Relaxed crystal structures

Hf6RePb2 (P-62m), relaxed in r2SCAN+rVV10:
{"group": "P-62m", "cell": {"a": 8.076, "c": 3.454}, "sites": [["Hf", "3f", 0.3749, 0, 0], ["Hf", "3g", 0.747, 0, 0.5], ["Re", "1a", 0, 0, 0], ["Pb", "2d", "1/3", "2/3", 0.5]]}

HfNbSn (I4/mmm), relaxed in r2SCAN+rVV10:
{"group": "I4/mmm", "cell": {"a": 4.034, "c": 15.244}, "sites": [["Hf", "4e", 0, 0, 0.1702], ["Nb", "4c", 0, 0.5, 0], ["Sn", "4e", 0, 0, 0.361]]}

ScHf2N3 (P-3m1), relaxed in r2SCAN+rVV10:
{"group": "P-3m1", "cell": {"a": 3.185, "c": 7.805}, "sites": [["Sc", "1a", 0, 0, 0], ["Hf", "2d", "1/3", "2/3", 0.3327], ["N", "1b", 0, 0, 0.5], ["N", "2d", "1/3", "2/3", 0.8312]]}

Hf4CO (P21/c), relaxed in r2SCAN+rVV10:
{"group": "P2_1/c", "cell": {"a": 6.418, "b": 5.215, "c": 6.392, "beta": 119.15}, "sites": [["Hf", "4e", 0.1644, 0.2392, 0.3385], ["Hf", "4e", 0.3352, 0.733, 0.6611], ["C", "2a", 0, 0, 0], ["O", "2d", 0.5, 0, 0.5]]}

ScHf2N3 (C2/m), relaxed in r2SCAN+rVV10:
{"group": "C2/m", "cell": {"a": 5.513, "b": 9.55, "c": 5.517, "beta": 109.49}, "sites": [["Sc", "4g", 0, 0.167, 0], ["Hf", "2b", 0, 0.5, 0], ["Hf", "2c", 0, 0, 0.5], ["Hf", "4h", 0, 0.6688, 0.5], ["N", "4i", 0.2524, 0, 0.2534], ["N", "8j", 0.2498, 0.3338, 0.2508]]}

Hf3C2O (C2/m), relaxed in r2SCAN+rVV10:
{"group": "C2/m", "cell": {"a": 5.633, "b": 9.761, "c": 5.646, "beta": 109.49}, "sites": [["O", "4g", 0, 0.1654, 0], ["C", "2b", 0, 0.5, 0], ["C", "2c", 0, 0, 0.5], ["C", "4h", 0, 0.667, 0.5], ["Hf", "4i", 0.2636, 0, 0.2582], ["Hf", "8j", 0.2491, 0.339, 0.2644]]}

Hf4CO (R-3m), relaxed in r2SCAN+rVV10:
{"group": "R-3m", "cell": {"a": 3.235, "c": 31.105}, "sites": [["Hf", "6c", 0, 0, 0.125], ["Hf", "6c", 0, 0, 0.3738], ["C", "3a", 0, 0, 0], ["O", "3b", 0, 0, 0.5]]}

Hf4CO (P-3m1), relaxed in r2SCAN+rVV10:
{"group": "P-3m1", "cell": {"a": 3.257, "c": 10.261}, "sites": [["Hf", "2d", "1/3", "2/3", 0.1254], ["Hf", "2d", "1/3", "2/3", 0.625], ["C", "1a", 0, 0, 0], ["O", "1b", 0, 0, 0.5]]}

Hf3C2O (C2/m), relaxed in PBEsol:
{"group": "C2/m", "cell": {"a": 10.814, "b": 3.236, "c": 9.18, "beta": 115.57}, "sites": [["Hf", "4i", 0.0067, 0, 0.2556], ["Hf", "4i", 0.3348, 0, 0.4233], ["Hf", "4i", 0.3442, 0, 0.9129], ["C", "2a", 0, 0, 0], ["C", "2c", 0, 0, 0.5], ["C", "4i", 0.3351, 0, 0.6686], ["O", "4i", 0.3294, 0, 0.1573]]}
